Relaxed crystal structures

Y11CuW12O48 (C2/m), relaxed in r2SCAN+U:
{"group": "C2/m", "cell": {"a": 13.57, "b": 14.028, "c": 9.824, "beta": 90.11}, "sites": [["Cu", "2a", 0, 0, 0], ["Y", "4i", 0.0039, 0, 0.3209], ["Y", "2b", 0, 0.5, 0], ["Y", "4i", 0.4982, 0, 0.3321], ["Y", "4e", 0.25, 0.25, 0], ["Y", "8j", 0.2497, 0.2473, 0.3331], ["W", "4i", 0.2469, 0, 0.1486], ["W", "4i", 0.2472, 0, 0.4849], ["W", "4i", 0.2474, 0, 0.8208], ["W", "8j", -0.0001, 0.2472, 0.1638], ["W", "4h", 0, 0.2501, 0.5], ["O", "4i", 0.1121, 0, 0.1515], ["O", "4i", 0.1107, 0, 0.5072], ["O", "4i", 0.1128, 0, 0.8364], ["O", "4i", 0.3873, 0, 0.166], ["O", "4i", 0.3847, 0, 0.5041], ["O", "4i", 0.3906, 0, 0.8297], ["O", "8j", 0.1397, 0.2493, 0.1668], ["O", "8j", 0.14, 0.2462, 0.5004], ["O", "8j", 0.1398, 0.2533, 0.8327], ["O", "4g", 0, 0.1621, 0], ["O", "8j", 0.0004, 0.1605, 0.3312], ["O", "4g", 0, 0.3377, 0], ["O", "8j", -0.0002, 0.3377, 0.337], ["O", "8j", 0.2531, 0.0881, 0.9841], ["O", "8j", 0.2463, 0.0864, 0.3279], ["O", "8j", 0.2497, 0.0903, 0.6763]]}

Y11CrW12O48 (P2/m), relaxed in r2SCAN+U:
{"group": "P2/m", "cell": {"a": 7.686, "b": 13.486, "c": 9.881, "beta": 115.38}, "sites": [["Cr", "1a", 0, 0, 0], ["Y", "2m", -0.004, 0, 0.3235], ["Y", "1b", 0, 0.5, 0], ["Y", "2n", 0, 0.5, 0.333], ["Y", "2l", 0.5, 0.2489, 0.5], ["Y", "4o", 0.4998, 0.2496, 0.1665], ["W", "1d", 0.5, 0, 0], ["W", "2m", 0.4874, 0, 0.3288], ["W", "1e", 0.5, 0.5, 0], ["W", "2n", 0.5002, 0.5, 0.3334], ["W", "2k", 0, 0.2455, 0.5], ["W", "4o", 0.0001, 0.2459, 0.1647], ["O", "2m", 0.3065, 0, 0.1007], ["O", "2m", 0.3224, 0, 0.4439], ["O", "2m", 0.3307, 0, 0.7757], ["O", "2n", 0.324, 0.5, 0.109], ["O", "2n", 0.3233, 0.5, 0.4394], ["O", "2n", 0.3228, 0.5, 0.7749], ["O", "4o", 0.1774, 0.2517, 0.0591], ["O", "4o", 0.1756, 0.2431, 0.39], ["O", "4o", 0.1753, 0.2426, 0.7271], ["O", "4o", 0.0006, 0.1045, 0.1463], ["O", "2k", 0, 0.1064, 0.5], ["O", "4o", -0.0001, 0.3868, 0.1676], ["O", "2k", 0, 0.386, 0.5], ["O", "2j", 0.5, 0.1395, 0], ["O", "4o", 0.496, 0.1395, 0.3315], ["O", "2j", 0.5, 0.3605, 0], ["O", "4o", 0.5059, 0.3603, 0.3358]]}

Y11MnW12O48 (P2/m), relaxed in r2SCAN+U:
{"group": "P2/m", "cell": {"a": 7.717, "b": 13.473, "c": 9.874, "beta": 115.26}, "sites": [["Mn", "1a", 0, 0, 0], ["Y", "2m", -0.0003, 0, 0.3239], ["Y", "1b", 0, 0.5, 0], ["Y", "2n", -0.0001, 0.5, 0.3333], ["Y", "2l", 0.5, 0.2482, 0.5], ["Y", "4o", 0.5002, 0.249, 0.1667], ["W", "1d", 0.5, 0, 0], ["W", "2m", 0.494, 0, 0.3293], ["W", "1e", 0.5, 0.5, 0], ["W", "2n", 0.5, 0.5, 0.3334], ["W", "2k", 0, 0.2448, 0.5], ["W", "4o", -0.0002, 0.246, 0.1643], ["O", "2m", 0.3226, 0, 0.1088], ["O", "2m", 0.3227, 0, 0.4374], ["O", "2m", 0.323, 0, 0.7762], ["O", "2n", 0.3238, 0.5, 0.1089], ["O", "2n", 0.3231, 0.5, 0.4395], ["O", "2n", 0.3228, 0.5, 0.7748], ["O", "4o", 0.1773, 0.2515, 0.0594], ["O", "4o", 0.1747, 0.2421, 0.3885], ["O", "4o", 0.1744, 0.2425, 0.7275], ["O", "4o", -0.0006, 0.1032, 0.1432], ["O", "2k", 0, 0.1063, 0.5], ["O", "4o", -0.0003, 0.3866, 0.1673], ["O", "2k", 0, 0.3858, 0.5], ["O", "2j", 0.5, 0.1402, 0], ["O", "4o", 0.5071, 0.14, 0.3355], ["O", "2j", 0.5, 0.3604, 0], ["O", "4o", 0.5051, 0.3602, 0.3356]]}

Y11PdW12O48 (Pm), relaxed in r2SCAN+U:
{"group": "Pm", "cell": {"a": 7.731, "b": 13.565, "c": 9.607, "beta": 111.46}, "sites": [["Y", "1a", 0, 0, 0], ["Y", "1a", 0.3339, 0, 0.3327], ["Y", "1a", 0.6673, 0, 0.6666], ["Y", "1b", 0.0054, 0.5, 0.0067], ["Y", "1b", 0.6527, 0.5, 0.661], ["Y", "2c", 0.0014, 0.248, 0.5008], ["Y", "2c", 0.3335, 0.2494, 0.8331], ["Y", "2c", 0.6677, 0.2501, 0.1665], ["Pd", "1b", 0.3414, 0.5, 0.3298], ["W", "1a", 0.1677, 0, 0.6666], ["W", "1a", 0.5006, 0, 1.0001], ["W", "1a", 0.8336, 0, 0.333], ["W", "1b", 0.1468, 0.5, 0.6407], ["W", "1b", 0.4737, 0.5, 0.9798], ["W", "1b", 0.8018, 0.5, 0.3091], ["W", "2c", 0.1688, 0.2514, 0.168], ["W", "2c", 0.5001, 0.2509, 0.4987], ["W", "2c", 0.8338, 0.2521, 0.8334], ["O", "1a", 0.1176, 0, 0.4416], ["O", "1a", 0.217, 0, 0.8921], ["O", "1a", 0.4511, 0, 0.775], ["O", "1a", 0.5503, 0, 0.2249], ["O", "1a", 0.7842, 0, 0.1084], ["O", "1a", 0.8843, 0, 0.5589], ["O", "1b", 0.1413, 0.5, 0.4517], ["O", "1b", 0.2029, 0.5, 0.8811], ["O", "1b", 0.4312, 0.5, 0.7609], ["O", "1b", 0.5388, 0.5, 0.215], ["O", "1b", 0.7737, 0.5, 0.1015], ["O", "1b", 0.8879, 0.5, 0.5686], ["O", "2c", 0.1168, 0.2522, 0.9403], ["O", "2c", 0.1645, 0.3617, 0.6668], ["O", "2c", 0.1653, 0.1107, 0.1655], ["O", "2c", 0.168, 0.1393, 0.6675], ["O", "2c", 0.1724, 0.389, 0.1714], ["O", "2c", 0.2176, 0.2486, 0.3932], ["O", "2c", 0.4518, 0.2478, 0.2727], ["O", "2c", 0.4989, 0.3625, 0.998], ["O", "2c", 0.5031, 0.3884, 0.4911], ["O", "2c", 0.502, 0.1398, 1.0005], ["O", "2c", 0.5032, 0.1104, 0.5], ["O", "2c", 0.5474, 0.2525, 0.7235], ["O", "2c", 0.7872, 0.2509, 0.6095], ["O", "2c", 0.8283, 0.3917, 0.8338], ["O", "2c", 0.8314, 0.1124, 0.8346], ["O", "2c", 0.8332, 0.1396, 0.3326], ["O", "2c", 0.8384, 0.3645, 0.338], ["O", "2c", 0.8829, 0.2526, 0.06]]}

Y11CuW12O48 (P1), relaxed in r2SCAN+U:
{"group": "P1", "cell": {"a": 8.169, "b": 9.451, "c": 13.975, "alpha": 90.05, "beta": 115.38, "gamma": 105.43}, "sites": [["Cu", "1a", -0.0015, 0.0016, -0.0214], ["Y", "1a", 0.6782, 0.1582, 0.9182], ["Y", "1a", 0.3537, 0.3455, 0.8391], ["Y", "1a", 0.0035, 0.4981, 0.7514], ["Y", "1a", 0.6766, 0.6724, 0.67], ["Y", "1a", 0.3326, 0.8313, 0.5862], ["Y", "1a", 0.0021, 0.0045, 0.5021], ["Y", "1a", 0.6597, 0.1657, 0.4124], ["Y", "1a", 0.3263, 0.3354, 0.3316], ["Y", "1a", -0.0057, 0.5023, 0.2464], ["Y", "1a", 0.6423, 0.6539, 0.1582], ["Y", "1a", 0.3254, 0.8475, 0.0826], ["W", "1a", 0.8408, 0.0724, 0.1982], ["W", "1a", 0.4914, 0.2452, 0.126], ["W", "1a", 0.1648, 0.4164, 0.0397], ["W", "1a", 0.8391, 0.5859, 0.9594], ["W", "1a", 0.5121, 0.7543, 0.8772], ["W", "1a", 0.1771, 0.9206, 0.7969], ["W", "1a", 0.8409, 0.0846, 0.7119], ["W", "1a", 0.5062, 0.2491, 0.625], ["W", "1a", 0.173, 0.4149, 0.5428], ["W", "1a", 0.84, 0.5798, 0.4596], ["W", "1a", 0.5098, 0.7454, 0.3767], ["W", "1a", 0.1731, 0.9085, 0.296], ["O", "1a", 0.9778, 0.0092, 0.1454], ["O", "1a", 0.672, 0.1498, 0.0807], ["O", "1a", 0.3407, 0.3508, 0.9966], ["O", "1a", 0.0025, 0.5, 0.9114], ["O", "1a", 0.6618, 0.6562, 0.8258], ["O", "1a", 0.3412, 0.8435, 0.7476], ["O", "1a", 0.005, -0.0017, 0.6641], ["O", "1a", 0.6723, 0.1673, 0.5788], ["O", "1a", 0.3338, 0.3298, 0.4946], ["O", "1a", 0.0024, 0.5016, 0.4117], ["O", "1a", 0.6647, 0.6635, 0.3278], ["O", "1a", 0.3327, 0.8345, 0.2475], ["O", "1a", -0.0002, -0.0008, 0.8382], ["O", "1a", 0.6725, 0.1667, 0.7555], ["O", "1a", 0.3343, 0.331, 0.6703], ["O", "1a", 0.0055, 0.5022, 0.5886], ["O", "1a", 0.6703, 0.6664, 0.5054], ["O", "1a", 0.328, 0.8336, 0.4206], ["O", "1a", 0.987, 0.0066, 0.3333], ["O", "1a", 0.6456, 0.1582, 0.2494], ["O", "1a", 0.3448, 0.3396, 0.1745], ["O", "1a", -0.0007, 0.5018, 0.0889], ["O", "1a", 0.6599, 0.6595, 0.0019], ["O", "1a", 0.352, 0.8427, 0.9267], ["O", "1a", 0.9898, 0.2332, -0.0008], ["O", "1a", 0.659, 0.389, 0.9142], ["O", "1a", 0.3146, 0.5712, 0.824], ["O", "1a", 0.992, 0.7321, 0.7505], ["O", "1a", 0.6478, 0.8993, 0.6597], ["O", "1a", 0.3166, 0.0631, 0.577], ["O", "1a", 0.9762, 0.2332, 0.4926], ["O", "1a", 0.645, 0.398, 0.4123], ["O", "1a", 0.311, 0.5669, 0.3301], ["O", "1a", 0.9678, 0.7379, 0.2394], ["O", "1a", 0.6455, 0.8934, 0.1649], ["O", "1a", 0.2864, 0.0738, 0.061], ["O", "1a", 0.713, 0.9296, 0.9186], ["O", "1a", 0.3573, 0.1081, 0.8424], ["O", "1a", 0.0281, 0.2683, 0.7559], ["O", "1a", 0.6862, 0.4369, 0.6692], ["O", "1a", 0.3572, 0.6019, 0.5869], ["O", "1a", 0.0165, 0.7716, 0.502], ["O", "1a", 0.6838, 0.936, 0.4234], ["O", "1a", 0.3371, 0.1028, 0.3316], ["O", "1a", 0.0088, 0.2687, 0.2549], ["O", "1a", 0.6857, 0.4294, 0.1667], ["O", "1a", 0.3403, 0.6146, 0.0897], ["O", "1a", 0.013, 0.7703, 1.0024]]}

Y11W12SbO48 (Cm), relaxed in HSE06:
{"group": "Cm", "cell": {"a": 19.79, "b": 13.927, "c": 9.47, "beta": 134.23}, "sites": [["Sb", "2a", -0.0029, 0, -0.0053], ["Y", "2a", 0.1673, 0, 0.0061], ["Y", "2a", 0.3363, 0, 1.0063], ["Y", "2a", 0.5015, 0, -0.0013], ["Y", "2a", 0.6668, 0, 0.9919], ["Y", "2a", 0.8394, 0, 0.0068], ["Y", "4b", 0.8341, 0.2507, 0.5018], ["Y", "4b", -0.0008, 0.2492, 0.4969], ["Y", "4b", 0.1664, 0.25, 0.4988], ["W", "2a", 0.911, 0, 0.4871], ["W", "2a", 0.0838, 0, 0.5021], ["W", "2a", 0.2509, 0, 0.5088], ["W", "2a", 0.4157, 0, 0.5031], ["W", "2a", 0.5825, 0, 0.5018], ["W", "2a", 0.7481, 0, 0.496], ["W", "4b", 0.0833, 0.2519, -0.0006], ["W", "4b", 0.2494, 0.2471, -0.0009], ["W", "4b", 0.4158, 0.2519, -0.0005], ["O", "2a", 0.0149, 0, 0.7447], ["O", "2a", 0.1741, 0, 0.7722], ["O", "2a", 0.3472, 0, 0.7891], ["O", "2a", 0.5125, 0, 0.7801], ["O", "2a", 0.6802, 0, 0.7773], ["O", "2a", 0.8503, 0, 0.7849], ["O", "2a", 0.1717, 0, 0.2431], ["O", "2a", 0.3257, 0, 0.2261], ["O", "2a", 0.4944, 0, 0.2248], ["O", "2a", 0.6613, 0, 0.2243], ["O", "2a", 0.8206, 0, 0.2076], ["O", "2a", 0.9953, 0, 0.2031], ["O", "4b", -0.0042, 0.1619, 0.0009], ["O", "4b", 0.1698, 0.1616, 0.0002], ["O", "4b", 0.33, 0.1615, -0.0002], ["O", "4b", 0.5033, 0.1625, -0.0018], ["O", "4b", 0.6632, 0.163, -0.0017], ["O", "4b", 0.8361, 0.1632, 0.0002], ["O", "4b", 0.8346, 0.0873, 0.4991], ["O", "4b", 0.1681, 0.0879, 0.5019], ["O", "4b", 0.5022, 0.0874, 0.5024], ["O", "4b", 0.9954, 0.088, 0.468], ["O", "4b", 0.3399, 0.088, 0.5131], ["O", "4b", 0.6709, 0.0873, 0.5034], ["O", "4b", 0.9917, 0.2422, 0.7225], ["O", "4b", 0.1573, 0.2538, 0.7219], ["O", "4b", 0.324, 0.2447, 0.7225], ["O", "4b", 0.176, 0.2444, 0.2766], ["O", "4b", 0.3418, 0.2538, 0.2766], ["O", "4b", 0.5092, 0.2418, 0.2759]]}

Y11W12SbO48 (P1), relaxed in r2SCAN+U:
{"group": "P1", "cell": {"a": 12.136, "b": 12.142, "c": 9.487, "alpha": 124.87, "beta": 124.87, "gamma": 70.23}, "sites": [["Sb", "1a", 0.9929, 0.0091, 1.002], ["Y", "1a", 0.1728, 0.1696, 0.018], ["Y", "1a", 0.33, 0.3292, -0.0091], ["Y", "1a", 0.5099, 0.5043, 1.0207], ["Y", "1a", 0.6611, 0.6604, 0.9816], ["Y", "1a", 0.8431, 0.8396, 0.0197], ["Y", "1a", 0.5847, 0.086, 0.5062], ["Y", "1a", 0.0813, 0.5822, 0.4965], ["Y", "1a", 0.7478, 0.2479, 0.4943], ["Y", "1a", 0.2497, 0.7529, 0.505], ["Y", "1a", 0.9169, 0.4188, 0.5047], ["Y", "1a", 0.4134, 0.9136, 0.4912], ["W", "1a", 0.913, 0.9142, 0.4922], ["W", "1a", 0.083, 0.0851, 0.5018], ["W", "1a", 0.2511, 0.2528, 0.5064], ["W", "1a", 0.4165, 0.4179, 0.5011], ["W", "1a", 0.5839, 0.5846, 0.5009], ["W", "1a", 0.7496, 0.7517, 0.5003], ["W", "1a", 0.8341, 0.3346, 0.0007], ["W", "1a", 0.3338, 0.8302, 0.0009], ["W", "1a", 0.0018, 0.4987, 1.0002], ["W", "1a", 0.4985, -0.0026, 0.9992], ["W", "1a", 0.1684, 0.6658, 0.0012], ["W", "1a", 0.6645, 0.1635, 0], ["O", "1a", 0.0143, 0.0213, 0.7547], ["O", "1a", 0.1724, 0.1691, 0.7739], ["O", "1a", 0.3463, 0.3472, 0.7811], ["O", "1a", 0.5063, 0.5014, 0.7776], ["O", "1a", 0.6816, 0.6803, 0.7773], ["O", "1a", 0.8299, 0.8399, 0.7735], ["O", "1a", 0.1442, 0.1601, 0.2219], ["O", "1a", 0.3273, 0.326, 0.2214], ["O", "1a", 0.4865, 0.4846, 0.2211], ["O", "1a", 0.6607, 0.6615, 0.2192], ["O", "1a", 0.8162, 0.8164, 0.2104], ["O", "1a", 0.993, -0.0001, 0.2078], ["O", "1a", 0.8406, 0.1597, 0.0063], ["O", "1a", 0.1713, 0.837, 0.0175], ["O", "1a", 0.0087, 0.3315, 0.0061], ["O", "1a", 0.328, 0.003, -0.0004], ["O", "1a", 0.1681, 0.4894, -0.0059], ["O", "1a", 0.4948, 0.1705, -0.0003], ["O", "1a", 0.3417, 0.6596, 1.0002], ["O", "1a", 0.6629, 0.3341, 0.9938], ["O", "1a", 0.502, 0.8252, 0.9911], ["O", "1a", 0.8271, 0.5015, 0.9994], ["O", "1a", 0.672, 0.9962, 0.005], ["O", "1a", 0.998, 0.6712, -0.0006], ["O", "1a", 0.7481, 0.9245, 0.5055], ["O", "1a", 0.9236, 0.7501, 0.5083], ["O", "1a", 0.0809, 0.2589, 0.5105], ["O", "1a", 0.2556, 0.0808, 0.5011], ["O", "1a", 0.415, 0.5911, 0.5114], ["O", "1a", 0.5904, 0.4151, 0.5091], ["O", "1a", 0.9046, 0.0817, 0.4666], ["O", "1a", 0.0802, 0.9054, 0.4665], ["O", "1a", 0.2423, 0.4194, 0.492], ["O", "1a", 0.4144, 0.24, 0.487], ["O", "1a", 0.5722, 0.7488, 0.4837], ["O", "1a", 0.7499, 0.5754, 0.4869], ["O", "1a", 0.7481, 0.2356, 0.7222], ["O", "1a", 0.2363, 0.7418, 0.7222], ["O", "1a", 0.9028, 0.408, 0.7214], ["O", "1a", 0.4064, 0.9101, 0.7203], ["O", "1a", 0.0763, 0.5737, 0.7222], ["O", "1a", 0.5737, 0.0706, 0.7212], ["O", "1a", 0.9261, 0.4238, 0.279], ["O", "1a", 0.4324, 0.9251, 0.2792], ["O", "1a", 0.0907, 0.5963, 0.2787], ["O", "1a", 0.5899, 0.092, 0.2778], ["O", "1a", 0.2653, 0.7489, 0.2793], ["O", "1a", 0.7568, 0.2637, 0.2779]]}

Y11W12SbO48 (Cm), relaxed in r2SCAN+U:
{"group": "Cm", "cell": {"a": 19.739, "b": 13.946, "c": 9.45, "beta": 134.13}, "sites": [["W", "2a", 0, 0, 0], ["Y", "2a", 0.1649, 0, 0.0065], ["Y", "2a", 0.3315, 0, -0.0045], ["Y", "2a", 0.5024, 0, 0.0035], ["Y", "2a", 0.6695, 0, 0.0002], ["Y", "2a", 0.8395, 0, 0.0032], ["Y", "4b", 0.8336, 0.2513, 0.4988], ["Y", "4b", 0.0014, 0.2517, 0.5011], ["Y", "4b", 0.1683, 0.2492, 0.502], ["Sb", "2a", 0.916, 0, 0.5], ["W", "2a", 0.0836, 0, 0.5035], ["W", "2a", 0.2493, 0, 0.5012], ["W", "2a", 0.4164, 0, 0.4992], ["W", "2a", 0.5848, 0, 0.5019], ["W", "2a", 0.7515, 0, 0.5005], ["W", "4b", 0.0845, 0.2471, 0.0001], ["W", "4b", 0.2515, 0.2498, 0.0009], ["W", "4b", 0.4183, 0.2532, 0.0006], ["O", "2a", 0.0101, 0, 0.7917], ["O", "2a", 0.1747, 0, 0.7824], ["O", "2a", 0.3452, 0, 0.7801], ["O", "2a", 0.5089, 0, 0.7772], ["O", "2a", 0.68, 0, 0.7793], ["O", "2a", 0.8523, 0, 0.7793], ["O", "2a", 0.1485, 0, 0.2219], ["O", "2a", 0.3249, 0, 0.2216], ["O", "2a", 0.4917, 0, 0.2233], ["O", "2a", 0.6595, 0, 0.2218], ["O", "2a", 0.8235, 0, 0.2113], ["O", "2a", 0.999, 0, 0.2239], ["O", "4b", 0.0005, 0.1551, 0.0005], ["O", "4b", 0.1697, 0.1609, 0.0028], ["O", "4b", 0.335, 0.1628, 0.0002], ["O", "4b", 0.5019, 0.1648, 0.0012], ["O", "4b", 0.666, 0.1633, -0.0006], ["O", "4b", 0.8343, 0.161, -0.0009], ["O", "4b", 0.8333, 0.0901, 0.4936], ["O", "4b", 0.1697, 0.088, 0.5127], ["O", "4b", 0.5019, 0.0877, 0.5028], ["O", "4b", 0.9993, 0.089, 0.5009], ["O", "4b", 0.3306, 0.0874, 0.4936], ["O", "4b", 0.6702, 0.0876, 0.503], ["O", "4b", 0.9909, 0.2474, 0.7213], ["O", "4b", 0.1582, 0.251, 0.7225], ["O", "4b", 0.3255, 0.2508, 0.7219], ["O", "4b", 0.1765, 0.2468, 0.2789], ["O", "4b", 0.3444, 0.2504, 0.279], ["O", "4b", 0.511, 0.2511, 0.2798]]}

Y11W12SbO48 (Cm), relaxed in r2SCAN+U:
{"group": "Cm", "cell": {"a": 20.045, "b": 13.932, "c": 9.526, "beta": 134.65}, "sites": [["W", "2a", 0, 0, 0], ["Y", "2a", 0.1758, 0, 0.028], ["Y", "2a", 0.3353, 0, -0.0052], ["Y", "2a", 0.5076, 0, 0.0134], ["Y", "2a", 0.6652, 0, -0.0093], ["Y", "2a", 0.8411, 0, 0.0072], ["Y", "4b", 0.836, 0.2513, 0.4969], ["Y", "4b", 0.0027, 0.2534, 0.4945], ["Y", "4b", 0.1686, 0.2491, 0.4957], ["Sb", "2a", 0.9029, 0, 0.4857], ["W", "2a", 0.0985, 0, 0.5162], ["W", "2a", 0.2579, 0, 0.503], ["W", "2a", 0.4221, 0, 0.4994], ["W", "2a", 0.5893, 0, 0.5034], ["W", "2a", 0.7505, 0, 0.5002], ["W", "4b", 0.0869, 0.2489, -0.0048], ["W", "4b", 0.2535, 0.2477, -0.0037], ["W", "4b", 0.4192, 0.2559, -0.0045], ["O", "2a", 0.0234, 0, 0.8465], ["O", "2a", 0.1797, 0, 0.7886], ["O", "2a", 0.3497, 0, 0.7795], ["O", "2a", 0.5061, 0, 0.7737], ["O", "2a", 0.6821, 0, 0.7803], ["O", "2a", 0.8626, 0, 0.8008], ["O", "2a", 0.1504, 0, 0.2254], ["O", "2a", 0.3301, 0, 0.2201], ["O", "2a", 0.491, 0, 0.2215], ["O", "2a", 0.657, 0, 0.2116], ["O", "2a", 0.8161, 0, 0.1948], ["O", "2a", 0.0045, 0, 0.2049], ["O", "4b", -0.0011, 0.1511, -0.0007], ["O", "4b", 0.1759, 0.1602, 0.001], ["O", "4b", 0.333, 0.1633, -0.0066], ["O", "4b", 0.504, 0.1674, -0.0125], ["O", "4b", 0.663, 0.1644, -0.008], ["O", "4b", 0.8406, 0.1611, 0.0009], ["O", "4b", 0.828, 0.0929, 0.4903], ["O", "4b", 0.1787, 0.0874, 0.5156], ["O", "4b", 0.5049, 0.0879, 0.5064], ["O", "4b", 0.029, 0.0994, 0.4754], ["O", "4b", 0.332, 0.0874, 0.4828], ["O", "4b", 0.6672, 0.0893, 0.5005], ["O", "4b", 0.9933, 0.2345, 0.7152], ["O", "4b", 0.161, 0.259, 0.7208], ["O", "4b", 0.3258, 0.248, 0.7166], ["O", "4b", 0.1773, 0.2405, 0.2728], ["O", "4b", 0.3466, 0.2583, 0.2766], ["O", "4b", 0.5118, 0.2385, 0.27]]}
